Relaxed structures: Fm-3m PbSe(100) on P63mc MgTe(10-10)

5 cells of PbSe(100) on 3 of MgTe(10-10), with [011] along [1-210]; the film is strained by +4.8% and +2.7% in the plane and −1.0% along its normal. The learned potential PET-MAD placed the film on the substrate, for up to three pairs of terminations. DFT then relaxed up to 6 Å on each side of the interface, with the rest of the substrate held and the rest of the film rigid, and the same atoms of each slab alone.

The interface (30 Mg, 40 Pb, 40 Se and 30 Te atoms), relaxed in r2SCAN+rVV10:
140
Lattice="4.5544 0 0 0 22.3084 0 0 0 56" pbc="T T F"
Te 4.552 4.424 7.268
Te 4.552 11.861 7.268
Te 4.552 19.297 7.268
Mg 0.001 6.939 8.127
Mg 0.001 14.375 8.127
Mg 0.001 21.811 8.127
Mg 2.276 3.749 8.691
Mg 2.276 11.185 8.691
Mg 2.276 18.621 8.691
Te 2.28 0.881 8.825
Te 2.28 8.317 8.825
Te 2.28 15.753 8.825
Te 2.277 4.636 11.395
Te 2.277 12.072 11.395
Te 2.277 19.508 11.395
Mg 2.276 7.42 11.486
Mg 2.276 14.856 11.486
Mg 2.276 22.292 11.486
Te 0 0.947 12.74
Mg 0 3.738 12.74
Te 0 8.383 12.74
Mg 0 11.174 12.74
Te 0 15.819 12.74
Mg 0 18.61 12.74
Mg 0 0.02 15.369
Te 0 4.665 15.369
Mg 0 7.456 15.369
Te 0 12.101 15.369
Mg 0 14.892 15.369
Te 0 19.537 15.369
Te 2.277 0.947 16.684
Mg 2.277 3.738 16.684
Te 2.277 8.383 16.684
Mg 2.277 11.174 16.684
Te 2.277 15.819 16.684
Mg 2.277 18.61 16.684
Mg 2.277 0.02 19.314
Te 2.277 4.665 19.314
Mg 2.277 7.456 19.314
Te 2.277 12.101 19.314
Mg 2.277 14.892 19.314
Te 2.277 19.537 19.314
Te 0.014 1.078 20.454
Te 0.012 8.391 20.624
Te 0.021 15.79 20.589
Mg 4.55 18.544 20.557
Mg 4.539 11.229 20.723
Mg 4.533 3.855 20.755
Mg 0.113 22.201 22.903
Te 4.312 19.508 23.145
Mg 0.023 7.386 23.229
Mg 0.198 15.143 23.288
Te 4.262 12.336 23.361
Te 4.206 4.581 23.552
Te 2.399 0.689 24.197
Te 2.316 8.521 24.294
Te 2.501 16.13 24.504
Mg 1.925 11.241 24.59
Mg 1.989 18.924 24.598
Mg 1.839 3.309 24.733
Se 1.45 19.913 27.04
Pb 3.172 0.005 27.114
Se 1.401 11.234 27.206
Se 1.363 2.492 27.293
Pb 3.269 8.853 27.268
Pb 3.294 13.516 27.415
Se 1.294 6.703 27.513
Pb 3.32 17.552 27.472
Pb 3.5 4.653 27.602
Se 1.162 15.545 27.685
Se 3.346 0.008 30.38
Pb 1.319 2.231 30.39
Se 3.408 4.451 30.441
Pb 1.281 6.803 30.404
Se 3.398 8.967 30.428
Pb 1.299 11.143 30.394
Se 3.398 13.338 30.353
Se 3.366 17.855 30.432
Pb 1.346 20.082 30.398
Pb 1.247 15.59 30.488
Pb 3.458 0.005 33.49
Se 1.181 2.235 33.49
Pb 3.458 4.466 33.49
Se 1.181 6.697 33.49
Pb 3.458 8.928 33.49
Se 1.181 11.159 33.49
Pb 3.458 13.39 33.49
Se 1.181 15.62 33.49
Pb 3.458 17.851 33.49
Se 1.181 20.082 33.49
Se 3.458 0.005 36.532
Pb 1.181 2.235 36.532
Se 3.458 4.466 36.532
Pb 1.181 6.697 36.532
Se 3.458 8.928 36.532
Pb 1.181 11.159 36.532
Se 3.458 13.39 36.532
Pb 1.181 15.62 36.532
Se 3.458 17.851 36.532
Pb 1.181 20.082 36.532
Pb 3.458 0.005 39.575
Se 1.181 2.235 39.575
Pb 3.458 4.466 39.575
Se 1.181 6.697 39.575
Pb 3.458 8.928 39.575
Se 1.181 11.159 39.575
Pb 3.458 13.39 39.575
Se 1.181 15.62 39.575
Pb 3.458 17.851 39.575
Se 1.181 20.082 39.575
Se 3.458 0.005 42.617
Pb 1.181 2.235 42.617
Se 3.458 4.466 42.617
Pb 1.181 6.697 42.617
Se 3.458 8.928 42.617
Pb 1.181 11.159 42.617
Se 3.458 13.39 42.617
Pb 1.181 15.62 42.617
Se 3.458 17.851 42.617
Pb 1.181 20.082 42.617
Se 1.151 2.16 45.831
Pb 3.45 4.445 45.836
Se 1.151 6.621 45.831
Pb 3.45 8.907 45.836
Se 1.151 11.083 45.831
Pb 3.45 13.368 45.836
Se 1.151 15.545 45.831
Pb 3.45 17.83 45.836
Se 1.151 20.006 45.831
Pb 3.45 22.292 45.836
Pb 1.239 2.363 48.672
Se 3.398 4.331 48.696
Pb 1.239 6.825 48.672
Se 3.398 8.793 48.696
Pb 1.239 11.286 48.672
Se 3.398 13.255 48.696
Pb 1.239 15.748 48.672
Se 3.398 17.716 48.696
Pb 1.239 20.21 48.672
Se 3.398 22.178 48.696

The strained slab of Fm-3m PbSe(100) alone (40 Pb and 40 Se atoms), relaxed in r2SCAN+rVV10:
80
Lattice="4.5544 0 0 0 22.3084 0 0 0 34.56" pbc="T T F"
Se 1.384 2.221 6.65
Se 1.384 6.682 6.65
Se 1.384 11.144 6.649
Se 1.384 15.604 6.649
Pb 3.312 4.452 6.699
Pb 3.312 8.913 6.699
Pb 3.312 13.373 6.698
Pb 3.312 17.834 6.7
Se 1.385 20.066 6.651
Pb 3.312 22.298 6.698
Pb 1.146 2.222 9.539
Pb 1.146 6.683 9.539
Pb 1.147 11.144 9.538
Pb 1.147 15.607 9.538
Pb 1.147 20.067 9.54
Se 3.599 4.45 9.553
Se 3.599 8.911 9.553
Se 3.599 13.373 9.552
Se 3.599 17.835 9.553
Se 3.599 22.296 9.552
Se 1.191 2.225 12.721
Pb 3.468 4.456 12.721
Se 1.191 6.687 12.721
Pb 3.468 8.918 12.721
Se 1.191 11.148 12.721
Pb 3.468 13.379 12.721
Se 1.191 15.61 12.721
Pb 3.468 17.841 12.721
Se 1.191 20.072 12.721
Pb 3.468 22.303 12.721
Pb 1.191 2.225 15.764
Se 3.468 4.456 15.764
Pb 1.191 6.687 15.764
Se 3.468 8.918 15.764
Pb 1.191 11.148 15.764
Se 3.468 13.379 15.764
Pb 1.191 15.61 15.764
Se 3.468 17.841 15.764
Pb 1.191 20.072 15.764
Se 3.468 22.303 15.764
Se 1.191 2.225 18.806
Pb 3.468 4.456 18.806
Se 1.191 6.687 18.806
Pb 3.468 8.918 18.806
Se 1.191 11.148 18.806
Pb 3.468 13.379 18.806
Se 1.191 15.61 18.806
Pb 3.468 17.841 18.806
Se 1.191 20.072 18.806
Pb 3.468 22.303 18.806
Pb 1.191 2.225 21.849
Se 3.468 4.456 21.849
Pb 1.191 6.687 21.849
Se 3.468 8.918 21.849
Pb 1.191 11.148 21.849
Se 3.468 13.379 21.849
Pb 1.191 15.61 21.849
Se 3.468 17.841 21.849
Pb 1.191 20.072 21.849
Se 3.468 22.303 21.849
Se 1.161 2.149 25.063
Pb 3.46 4.434 25.068
Se 1.161 6.611 25.063
Pb 3.46 8.896 25.068
Se 1.161 11.073 25.063
Pb 3.46 13.358 25.068
Se 1.161 15.534 25.063
Pb 3.46 17.82 25.068
Se 1.161 19.996 25.063
Pb 3.46 22.281 25.068
Pb 1.249 2.353 27.903
Se 3.408 4.321 27.927
Pb 1.249 6.814 27.903
Se 3.408 8.783 27.927
Pb 1.249 11.276 27.903
Se 3.408 13.244 27.927
Pb 1.249 15.738 27.903
Se 3.408 17.706 27.927
Pb 1.249 20.199 27.903
Se 3.408 22.168 27.927
